Relaxed structures from a DFT study of these cases:
- HfCl4 adsorbed on a full inhibitor layer of bis(dimethylamino)dimethylsilane (bound by SiMe2(NMe2)2 + 2 H* → SiC4H13N* + C2H7N; 2.0 per nm²) on amorphous WO3 with 4.1 OH per nm² (a model of tungsten's native oxide)
- the reaction [C4H12NSi]H* + HfCl4 → [C4H12NSi]HfCl3* + HCl at a full inhibitor layer of bis(dimethylamino)dimethylsilane (bound by SiMe2(NMe2)2 + 2 H* → SiC4H13N* + C2H7N; 2.0 per nm²) on amorphous WO3 with 4.1 OH per nm² (a model of tungsten's native oxide)
- HfCl4 adsorbed on a full inhibitor layer of bis(dimethylamino)dimethylsilane (bound by SiMe2(NMe2)2 + 2 H* → SiC4H13N* + C2H7N; 2.0 per nm²), less one molecule per cell, on amorphous WO3 with 4.1 OH per nm² (a model of tungsten's native oxide)
- the reaction O-H* + HfCl4 → O-HfCl3* + HCl at a full inhibitor layer of bis(dimethylamino)dimethylsilane (bound by SiMe2(NMe2)2 + 2 H* → SiC4H13N* + C2H7N; 2.0 per nm²), less one molecule per cell, on amorphous WO3 with 4.1 OH per nm² (a model of tungsten's native oxide)
- the reaction O-[C4H13NSi]* + HfCl4 → O-HfCl3* + [C4H13NSi]Cl at a full inhibitor layer of bis(dimethylamino)dimethylsilane (bound by SiMe2(NMe2)2 + 2 H* → SiC4H13N* + C2H7N; 2.0 per nm²), less one molecule per cell, on amorphous WO3 with 4.1 OH per nm² (a model of tungsten's native oxide)

They can include metastable forms and reference structures, such as a clean host or a free molecule. Learned potentials proposed many of the starting structures, and made any amorphous part.

A slab (C8Cl4H28HfN2O75Si2W24), relaxed in r2SCAN+rVV10 with the first 41 atoms held:
144
Lattice="13 0 0 -6.5 11.2583 0 0 0 27.5" pbc="T T F"
O 9.265 6.312 6
O 4.03 7.802 6.834
O 5.083 1.396 6.901
O 6.802 7.093 6.995
W 8.525 6.497 7.505
O 9.619 2.319 7.848
W 5.19 7.299 7.954
O -4.59 11.031 8.09
O 8.461 4.839 8.161
O -3.351 7.589 8.39
W 5.209 1.922 8.495
O -0.436 8.037 8.541
O 4.078 3.421 8.591
O 6.772 2.964 8.651
O 0 2.267 8.779
O 4.562 5.848 8.786
O 1.914 5.646 9.039
W 8.707 3.062 9.056
O 5.324 8.605 9.173
O 6.236 0.538 9.312
O -2.498 9.727 9.434
O 3.776 1.086 9.534
O 7.17 6.813 9.628
W -1.751 8.041 9.59
W 3.143 4.679 9.686
W -3.952 10.958 9.659
O -5.116 9.355 10.006
O -2.032 6.262 10.066
O 8.383 1.628 10.191
O 9.856 3.882 10.182
O 2.038 3.284 10.321
W 0.402 2.379 10.407
O 1.269 0.734 10.642
W 6.707 8.163 10.662
O -0.513 4.042 10.75
W 7.045 0.512 11.014
O 11.819 1.503 11.228
O 2.555 7.682 11.188
O 1.342 10.29 11.179
O 3.686 5.254 11.291
O -0.996 8.367 11.286
O 5.662 9.833 11.371
W -1.945 4.92 11.462
O 5.291 7.287 11.622
O 5.365 0.164 11.736
O -3.511 10.369 11.772
O 9.186 5.688 11.971
O 7.739 7.966 12.22
W 5.043 11.252 12.203
W 3.594 7.069 12.372
O -1.029 6.074 12.453
O 7.259 1.601 12.559
O 3.209 1.625 12.716
O 3.39 11.039 12.715
O 10.582 3.736 12.82
W 3.911 0.088 12.934
O 0.669 2.856 12.853
W 8.703 6.779 13.285
O -2.74 7.684 13.268
W -0.803 8.134 13.262
O 1.009 8.883 13.308
O 2.286 6.071 13.421
O 3.611 8.502 13.542
O 12.468 0.106 13.709
O -1.433 9.69 13.804
O 7.173 5.95 13.926
O 4.546 5.861 14.002
O 5.303 0.932 14.22
O 6.112 3.501 14.264
W 6.794 1.908 14.389
W 2.264 9.744 14.36
O 8.668 2.785 14.502
W 0.731 3.198 14.546
O -3.697 10.801 14.525
O 7.979 0.061 14.587
O 9.621 5.463 14.586
O -0.477 7.231 14.723
O 2.594 3.491 14.832
W 10.115 3.772 14.8
O -0.962 3.887 14.815
W 3.034 5.359 15.018
O -4.554 7.981 14.988
H 0.374 5.84 15.089
O 1.011 5.099 15.303
O 0.51 1.638 15.394
O 4.066 10.396 15.36
O 10.892 1.768 15.477
W 6.12 5.536 15.469
W -4.482 9.626 15.632
W 11.896 0.256 15.703
O 1.862 8.951 15.842
O 6.831 10.194 15.942
H 3.999 0.989 16.09
O 4.457 4.709 16.121
H 2.343 7.594 16.131
O 2.805 6.689 16.235
O 6 7.081 16.204
O 6.726 1.816 16.3
O 7.264 4.714 16.47
H 2.555 1.804 16.733
O 10.094 3.836 16.664
H 4.448 3.209 16.902
H -1.143 6.13 16.946
C 3.522 1.375 16.987
H -2.891 6.444 17.002
O -3.618 9.565 17.116
H -1.733 7.764 17.339
C -1.928 6.698 17.44
O 11.937 0.56 17.476
N 4.391 2.419 17.581
H 3.385 0.574 17.709
Hf 10.849 2.325 17.717
H -0.92 10.679 17.712
Si 6.162 1.811 17.815
Cl 0.049 3.427 17.917
Cl 9.068 0.753 18.05
H 7.975 7.411 18.064
C 5.885 0.111 18.503
H 8.173 5.709 18.467
H 2.714 3.233 18.564
H 6.493 4.069 18.702
C 3.748 2.982 18.796
H 0.159 6.037 18.943
N -1.923 6.338 18.897
C 8.142 6.717 18.89
C 6.811 3.07 18.998
H 7.897 3.065 19.032
H -2.07 5.317 18.969
H 0.296 10.985 18.959
H 4.281 3.874 19.113
H -2.705 9.389 19.142
H 5.103 0.126 19.266
H -0.373 7.68 19.388
C -0.583 6.617 19.489
H 3.763 2.238 19.593
H 7.276 6.78 19.553
Si -3.335 7.123 19.824
Cl 10.402 3.25 19.902
H 6.449 2.858 20.007
C -2.901 8.89 20.091
H -0.586 6.326 20.537
H -3.759 9.385 20.553
H -2.047 9.001 20.76
Cl -3.3 6.185 21.648

A slab (C4Cl3H15HfNO75SiW24, net moment 1 μB), relaxed in r2SCAN+rVV10 with the first 41 atoms held:
124
Lattice="13 0 0 -6.5 11.2583 0 0 0 27.5" pbc="T T F"
O 9.265 6.312 6
O 4.03 7.802 6.834
O 5.083 1.396 6.901
O 6.802 7.093 6.995
W 8.525 6.497 7.505
O 9.619 2.319 7.848
W 5.19 7.299 7.954
O -4.59 11.031 8.09
O 8.461 4.839 8.161
O -3.351 7.589 8.39
W 5.209 1.922 8.495
O -0.436 8.037 8.541
O 4.078 3.421 8.591
O 6.772 2.964 8.651
O 0 2.267 8.779
O 4.562 5.848 8.786
O 1.914 5.646 9.039
W 8.707 3.062 9.056
O 5.324 8.605 9.173
O 6.236 0.538 9.312
O -2.498 9.727 9.434
O 3.776 1.086 9.534
O 7.17 6.813 9.628
W -1.751 8.041 9.59
W 3.143 4.679 9.686
W -3.952 10.958 9.659
O -5.116 9.355 10.006
O -2.032 6.262 10.066
O 8.383 1.628 10.191
O 9.856 3.882 10.182
O 2.038 3.284 10.321
W 0.402 2.379 10.407
O 1.269 0.734 10.642
W 6.707 8.163 10.662
O -0.513 4.042 10.75
W 7.045 0.512 11.014
O 11.819 1.503 11.228
O 2.555 7.682 11.188
O 1.342 10.29 11.179
O 3.686 5.254 11.291
O -0.996 8.367 11.286
O 5.676 9.85 11.309
W -1.937 4.942 11.442
O 5.275 7.291 11.627
O 5.386 0.139 11.761
O -3.511 10.36 11.778
O 9.215 5.746 11.993
O 7.728 7.893 12.206
W 5.114 11.238 12.222
W 3.589 7.048 12.358
O 7.215 1.674 12.531
O -1.029 6.096 12.456
O 3.264 1.619 12.703
O 3.459 10.944 12.701
O 0.666 2.829 12.807
O 10.557 3.748 12.759
W 3.901 0.06 12.956
W -0.761 8.12 13.28
O 1.039 8.832 13.261
W 8.736 6.78 13.355
O -2.739 7.683 13.394
O 2.334 6.041 13.455
O 3.625 8.452 13.568
O 6.129 11.176 13.676
O -1.406 9.685 13.795
O 7.166 5.865 13.96
O 4.6 5.866 14.092
O 5.316 0.918 14.253
W 2.294 9.732 14.306
O 7.97 0.052 14.421
W 6.843 1.827 14.375
O 8.622 2.803 14.454
W 0.711 3.257 14.49
O 6.104 3.45 14.477
O -3.737 10.858 14.536
O 10.959 1.723 14.566
O 9.586 5.416 14.604
O 2.585 3.529 14.739
W 10.148 3.692 14.706
O -0.927 4.043 14.72
O -0.429 7.244 14.744
O 8.174 8.148 14.861
W 3.019 5.357 15.087
H 0.395 5.837 15.298
O 3.991 10.461 15.332
O 0.466 1.765 15.417
O 1.045 5.095 15.439
W 6.078 5.392 15.379
W 11.745 0.45 15.558
W -4.681 9.755 15.619
O 1.832 9.01 15.804
H 3.834 1.263 16.113
O 6.704 10.466 16.103
O 4.399 4.678 16.173
O 2.825 6.758 16.231
H 2.291 7.614 16.177
O 6.992 1.601 16.267
O 6.247 6.757 16.408
O 10.274 3.466 16.517
O 7.16 4.397 16.526
H -1.228 10.419 16.877
C 3.586 1.579 17.124
H 2.739 2.262 17.096
H 4.927 3.099 17.101
O -3.779 9.58 17.052
O 11.404 1.15 17.157
H 3.345 0.713 17.738
Si 6.33 1.232 17.693
N 4.761 2.286 17.714
H 0.23 10.122 17.813
C -0.68 10.727 17.77
Hf 11.145 2.944 18.267
Cl 0.392 3.584 18.271
H -1.288 10.482 18.643
H 7.653 2.884 18.946
H 3.5 3.443 18.947
C 4.408 2.85 19.047
H 8.303 1.247 19.071
C 7.38 1.833 19.071
Cl 10.058 4.79 19.249
H 5.222 3.477 19.403
H 4.232 2.035 19.747
Cl 10.788 1.498 20.099
H 6.933 1.7 20.057

A molecule (C4ClH13NSi, net moment 1 μB), relaxed in r2SCAN+rVV10:
20
C4ClH13NSi
H 1.707 -0.866 0.391
Si -0.605 -0.076 0.776
C -0.029 1.211 1.963
H 0.093 2.189 1.497
H -0.761 1.31 2.769
H 0.927 0.912 2.401
C -2.115 0.363 -0.196
H -2.947 0.533 0.498
H -2.409 -0.439 -0.874
H -1.969 1.275 -0.777
C 1.39 0.639 -1.008
N 0.818 -0.519 -0.266
C 0.594 -1.656 -1.201
H 0.724 0.924 -1.82
H 2.368 0.319 -1.389
H 1.544 1.472 -0.326
H 0.161 -2.492 -0.655
H 1.573 -1.951 -1.588
H -0.066 -1.343 -2.008
Cl -0.997 -1.808 1.812
